Relaxed surfaces of HfZr2C3 (P-3m1)

Miller indices refer to the conventional cell with roughly a = 3.3 Å, c = 8.1 Å. A slab's termination, or an adsorbate's site, needn't be the most stable one. Unless it was free, the lattice is the bulk crystal's, which may come from another functional.

A (10-12) slab (12 C, 4 Hf and 8 Zr atoms), relaxed in r2SCAN:
24
Lattice="3.3146 0 0 0 9.946 0 0 0 22.0622" pbc="T T F"
C 0 3.32 7.526
C 0 9.917 7.533
Zr 1.657 1.649 7.583
Zr 1.657 4.991 7.596
C 0 6.659 7.553
Hf 1.657 8.284 7.629
C 1.657 1.659 9.841
Zr 0 3.325 9.868
C 1.657 4.996 9.858
Hf 0 6.631 9.882
C 1.657 8.268 9.851
Zr 0 9.941 9.877
C 0 0.002 12.221
Zr 1.657 1.666 12.186
C 0 3.339 12.211
Hf 1.657 4.976 12.18
C 0 6.611 12.204
Zr 1.657 8.282 12.194
Hf 0 3.323 14.433
Zr 0 0.012 14.479
C 1.657 1.69 14.529
C 1.657 4.948 14.509
Zr 0 6.616 14.466
C 1.657 8.287 14.536

A (10-12) slab with H added as an adsorbate (24 C, 1 H, 8 Hf and 16 Zr atoms), relaxed in r2SCAN with the first 24 atoms held:
49
Lattice="6.6293 0 0 0 9.946 0 0 0 22.0622" pbc="T T F"
Zr 1.657 1.649 6.333
Zr 4.972 1.649 6.333
C 0 3.32 6.276
C 3.315 3.32 6.276
Zr 1.657 4.991 6.346
Zr 4.972 4.991 6.346
C 0 6.659 6.303
C 3.315 6.659 6.303
C 0 9.917 6.283
C 3.315 9.917 6.283
Hf 1.657 8.284 6.379
Hf 4.972 8.284 6.379
C 1.657 1.659 8.591
C 4.972 1.659 8.591
Zr 0 3.325 8.618
Zr 3.315 3.325 8.618
C 1.657 4.996 8.608
C 4.972 4.996 8.608
Hf 0 6.631 8.632
Hf 3.315 6.631 8.632
C 1.657 8.268 8.601
C 4.972 8.268 8.601
Zr 0 9.941 8.627
Zr 3.315 9.941 8.627
Zr 1.657 1.677 10.921
Zr 4.972 1.67 10.932
Hf 1.657 4.967 10.915
Hf 4.972 4.972 10.925
Zr 1.657 8.285 10.942
Zr 4.972 8.281 10.948
C 3.319 -0.001 10.987
C 6.625 -0.001 10.987
C 0.002 3.34 10.962
C 3.313 3.34 10.962
C 3.318 6.614 10.966
C 6.626 6.614 10.966
Zr 0.028 0.049 13.215
Zr 3.287 0.049 13.215
Hf 3.319 3.325 13.18
Hf 6.625 3.325 13.18
Zr 0.028 6.585 13.197
Zr 3.286 6.585 13.197
C 1.657 1.693 13.285
C 4.972 1.7 13.285
C 4.972 4.947 13.267
C 1.657 4.955 13.258
C 1.657 8.29 13.294
C 4.972 8.295 13.339
H 4.972 8.123 14.45

A (10-12) slab with OH added as an adsorbate (24 C, 1 H, 8 Hf, 1 O and 16 Zr atoms), relaxed in r2SCAN with the first 24 atoms held:
50
Lattice="6.6293 0 0 0 9.946 0 0 0 22.0622" pbc="T T F"
Zr 1.657 1.649 6.333
Zr 4.972 1.649 6.333
C 0 3.32 6.276
C 3.315 3.32 6.276
Zr 1.657 4.991 6.346
Zr 4.972 4.991 6.346
C 0 6.659 6.303
C 3.315 6.659 6.303
C 0 9.917 6.283
C 3.315 9.917 6.283
Hf 1.657 8.284 6.379
Hf 4.972 8.284 6.379
C 1.657 1.659 8.591
C 4.972 1.659 8.591
Zr 0 3.325 8.618
Zr 3.315 3.325 8.618
C 1.657 4.996 8.608
C 4.972 4.996 8.608
Hf 0 6.631 8.632
Hf 3.315 6.631 8.632
C 1.657 8.268 8.601
C 4.972 8.268 8.601
Zr 0 9.941 8.627
Zr 3.315 9.941 8.627
C 0.003 3.336 10.903
C 3.316 6.615 10.942
Zr 1.662 8.282 10.946
Zr 4.967 8.281 10.946
C 0 0.008 10.977
Zr 1.637 1.688 10.96
Zr 4.991 1.686 10.959
C 3.315 3.337 10.972
Hf 1.638 4.957 10.952
Hf 4.99 4.958 10.951
C 0 6.603 10.96
C 3.315 9.942 10.96
Zr 3.315 0.023 13.226
Zr 6.628 0 13.24
Hf 3.315 3.324 13.195
C 1.689 4.972 13.239
C 4.948 4.967 13.237
Zr 0.001 6.62 13.228
Zr 3.315 6.603 13.214
C 1.685 1.659 13.265
C 4.943 1.655 13.258
C 1.647 8.282 13.27
C 4.987 8.282 13.27
Hf 6.627 3.319 13.506
O 6.622 3.326 15.465
H 0.547 3.171 16.225

A (10-12) slab with OH added as an adsorbate (24 C, 1 H, 8 Hf, 1 O and 16 Zr atoms), relaxed in r2SCAN with the first 24 atoms held:
50
Lattice="6.6293 0 0 0 9.946 0 0 0 22.0622" pbc="T T F"
Zr 1.657 1.649 6.333
Zr 4.972 1.649 6.333
C 0 3.32 6.276
C 3.315 3.32 6.276
Zr 1.657 4.991 6.346
Zr 4.972 4.991 6.346
C 0 6.659 6.303
C 3.315 6.659 6.303
C 0 9.917 6.283
C 3.315 9.917 6.283
Hf 1.657 8.284 6.379
Hf 4.972 8.284 6.379
C 1.657 1.659 8.591
C 4.972 1.659 8.591
Zr 0 3.325 8.618
Zr 3.315 3.325 8.618
C 1.657 4.996 8.608
C 4.972 4.996 8.608
Hf 0 6.631 8.632
Hf 3.315 6.631 8.632
C 1.657 8.268 8.601
C 4.972 8.268 8.601
Zr 0 9.941 8.627
Zr 3.315 9.941 8.627
Zr 1.653 1.666 10.937
Zr 4.976 1.666 10.937
C 0 3.333 10.949
C 3.315 6.611 10.897
C 0 0.008 10.96
C 3.315 3.346 10.965
Hf 1.676 4.996 10.952
Hf 4.953 4.997 10.952
C 0 6.611 10.969
Zr 1.676 8.262 10.968
Zr 4.953 8.261 10.968
C 3.314 9.943 10.977
Zr -0.001 0.001 13.228
Zr 3.315 0.022 13.24
Hf 0 3.333 13.179
Hf 3.315 3.322 13.19
C 1.635 4.927 13.237
C 4.996 4.927 13.238
Zr 0 6.617 13.236
C 1.669 1.692 13.263
C 4.963 1.691 13.263
C 1.634 8.315 13.266
C 5 8.318 13.265
Zr 3.314 6.62 13.543
O 3.331 6.595 15.505
H 3.522 6.312 16.395

A (10-12) slab with OH added as an adsorbate (24 C, 1 H, 8 Hf, 1 O and 16 Zr atoms), relaxed in r2SCAN with the first 24 atoms held:
50
Lattice="6.6293 0 0 0 9.946 0 0 0 22.0622" pbc="T T F"
Zr 1.657 1.649 6.333
Zr 4.972 1.649 6.333
C 0 3.32 6.276
C 3.315 3.32 6.276
Zr 1.657 4.991 6.346
Zr 4.972 4.991 6.346
C 0 6.659 6.303
C 3.315 6.659 6.303
C 0 9.917 6.283
C 3.315 9.917 6.283
Hf 1.657 8.284 6.379
Hf 4.972 8.284 6.379
C 1.657 1.659 8.591
C 4.972 1.659 8.591
Zr 0 3.325 8.618
Zr 3.315 3.325 8.618
C 1.657 4.996 8.608
C 4.972 4.996 8.608
Hf 0 6.631 8.632
Hf 3.315 6.631 8.632
C 1.657 8.268 8.601
C 4.972 8.268 8.601
Zr 0 9.941 8.627
Zr 3.315 9.941 8.627
C 0.009 3.342 10.949
C 3.306 3.342 10.949
Hf 1.657 4.978 10.923
Hf 4.972 4.978 10.912
C 0.008 6.61 10.941
C 3.307 6.61 10.941
C 0.001 0.004 10.982
C 3.313 0.004 10.983
Zr 1.657 1.643 10.964
Zr 4.972 1.647 10.956
Zr 1.657 8.302 10.97
Zr 4.972 8.3 10.958
C 4.972 1.841 13.178
Hf 3.317 3.338 13.168
Hf 6.627 3.338 13.168
C 1.657 4.951 13.234
C 4.972 4.959 13.234
Zr 3.322 6.611 13.206
Zr 6.622 6.611 13.206
C 4.972 8.15 13.177
C 1.657 1.669 13.303
C 1.657 8.314 13.304
Zr 3.357 0.004 13.383
Zr 6.587 0.004 13.384
O 4.975 0.032 15.005
H 4.975 0.93 15.358

A (10-12) slab (24 C, 8 Hf and 16 Zr atoms), relaxed in HSE06+D4 with the first 24 atoms held:
48
Lattice="6.6293 0 0 0 9.946 0 0 0 22.0622" pbc="T T F"
Zr 1.657 1.649 6.333
Zr 4.972 1.649 6.333
C 0 3.32 6.276
C 3.315 3.32 6.276
Zr 1.657 4.991 6.346
Zr 4.972 4.991 6.346
C 0 6.659 6.303
C 3.315 6.659 6.303
C 0 9.917 6.283
C 3.315 9.917 6.283
Hf 1.657 8.284 6.379
Hf 4.972 8.284 6.379
C 1.657 1.659 8.591
C 4.972 1.659 8.591
Zr 0 3.325 8.618
Zr 3.315 3.325 8.618
C 1.657 4.996 8.608
C 4.972 4.996 8.608
Hf 0 6.631 8.632
Hf 3.315 6.631 8.632
C 1.657 8.268 8.601
C 4.972 8.268 8.601
Zr 0 9.941 8.627
Zr 3.315 9.941 8.627
C 0 0.002 10.945
C 3.315 0.002 10.945
Zr 1.657 1.665 10.911
Zr 4.972 1.665 10.911
C 0 3.331 10.935
C 3.315 3.331 10.935
Hf 1.657 4.976 10.911
Hf 4.972 4.976 10.911
C 0 6.618 10.938
C 3.315 6.618 10.938
Zr 1.657 8.283 10.921
Zr 4.972 8.283 10.921
Zr 0 0.011 13.183
Zr 3.315 0.011 13.183
C 1.657 1.68 13.229
C 4.972 1.68 13.229
Hf 0 3.321 13.151
Hf 3.315 3.321 13.151
C 1.657 4.956 13.221
C 4.972 4.956 13.221
Zr 0 6.62 13.175
Zr 3.315 6.62 13.175
C 1.657 8.288 13.234
C 4.972 8.288 13.234

A (10-12) slab with OH added as an adsorbate (24 C, 1 H, 8 Hf, 1 O and 16 Zr atoms), relaxed in HSE06+D4 with the first 24 atoms held:
50
Lattice="6.6293 0 0 0 9.946 0 0 0 22.0622" pbc="T T F"
Zr 1.657 1.649 6.333
Zr 4.972 1.649 6.333
C 0 3.32 6.276
C 3.315 3.32 6.276
Zr 1.657 4.991 6.346
Zr 4.972 4.991 6.346
C 0 6.659 6.303
C 3.315 6.659 6.303
C 0 9.917 6.283
C 3.315 9.917 6.283
Hf 1.657 8.284 6.379
Hf 4.972 8.284 6.379
C 1.657 1.659 8.591
C 4.972 1.659 8.591
Zr 0 3.325 8.618
Zr 3.315 3.325 8.618
C 1.657 4.996 8.608
C 4.972 4.996 8.608
Hf 0 6.631 8.632
Hf 3.315 6.631 8.632
C 1.657 8.268 8.601
C 4.972 8.268 8.601
Zr 0 9.941 8.627
Zr 3.315 9.941 8.627
C 0 0.007 10.946
Zr 1.637 1.686 10.933
Zr 4.99 1.684 10.931
C 0.003 3.329 10.878
C 3.315 3.33 10.94
Hf 1.638 4.957 10.929
Hf 4.989 4.959 10.928
C 0 6.612 10.938
C 3.315 6.623 10.921
Zr 1.662 8.283 10.922
Zr 4.966 8.283 10.922
C 3.315 9.941 10.928
Zr 3.314 0.023 13.177
C 1.69 1.644 13.205
C 4.943 1.645 13.2
Hf 3.315 3.321 13.16
C 1.691 4.98 13.19
C 4.946 4.975 13.19
Zr 0 6.627 13.185
Zr 3.314 6.604 13.171
C 1.646 8.282 13.211
C 4.989 8.282 13.212
Zr -0.001 9.943 13.193
Hf 6.626 3.318 13.44
O 0.014 3.317 15.394
H 0.536 3.191 16.178

A (10-12) slab with OH added as an adsorbate (24 C, 1 H, 8 Hf, 1 O and 16 Zr atoms), relaxed in HSE06+D4 with the first 24 atoms held:
50
Lattice="6.6293 0 0 0 9.946 0 0 0 22.0622" pbc="T T F"
Zr 1.657 1.649 6.333
Zr 4.972 1.649 6.333
C 0 3.32 6.276
C 3.315 3.32 6.276
Zr 1.657 4.991 6.346
Zr 4.972 4.991 6.346
C 0 6.659 6.303
C 3.315 6.659 6.303
C 0 9.917 6.283
C 3.315 9.917 6.283
Hf 1.657 8.284 6.379
Hf 4.972 8.284 6.379
C 1.657 1.659 8.591
C 4.972 1.659 8.591
Zr 0 3.325 8.618
Zr 3.315 3.325 8.618
C 1.657 4.996 8.608
C 4.972 4.996 8.608
Hf 0 6.631 8.632
Hf 3.315 6.631 8.632
C 1.657 8.268 8.601
C 4.972 8.268 8.601
Zr 0 9.941 8.627
Zr 3.315 9.941 8.627
C 0 0.008 10.927
Zr 1.652 1.665 10.912
Zr 4.977 1.664 10.912
C 0 3.325 10.918
C 3.315 3.338 10.934
Hf 1.675 4.996 10.929
Hf 4.953 4.996 10.929
C 0 6.618 10.947
C 3.315 6.619 10.884
Zr 1.676 8.263 10.941
Zr 4.952 8.262 10.941
C 3.315 9.943 10.945
Hf 0 3.334 13.143
Zr 3.314 0.021 13.192
C 1.67 1.684 13.207
C 4.961 1.684 13.206
Hf 3.314 3.317 13.156
C 1.632 4.934 13.19
C 4.998 4.934 13.19
Zr -0.001 6.621 13.192
C 1.628 8.323 13.206
C 5.003 8.323 13.206
Zr 0 9.942 13.178
Zr 3.314 6.622 13.47
O 3.318 6.632 15.417
H 3.362 6.62 16.366
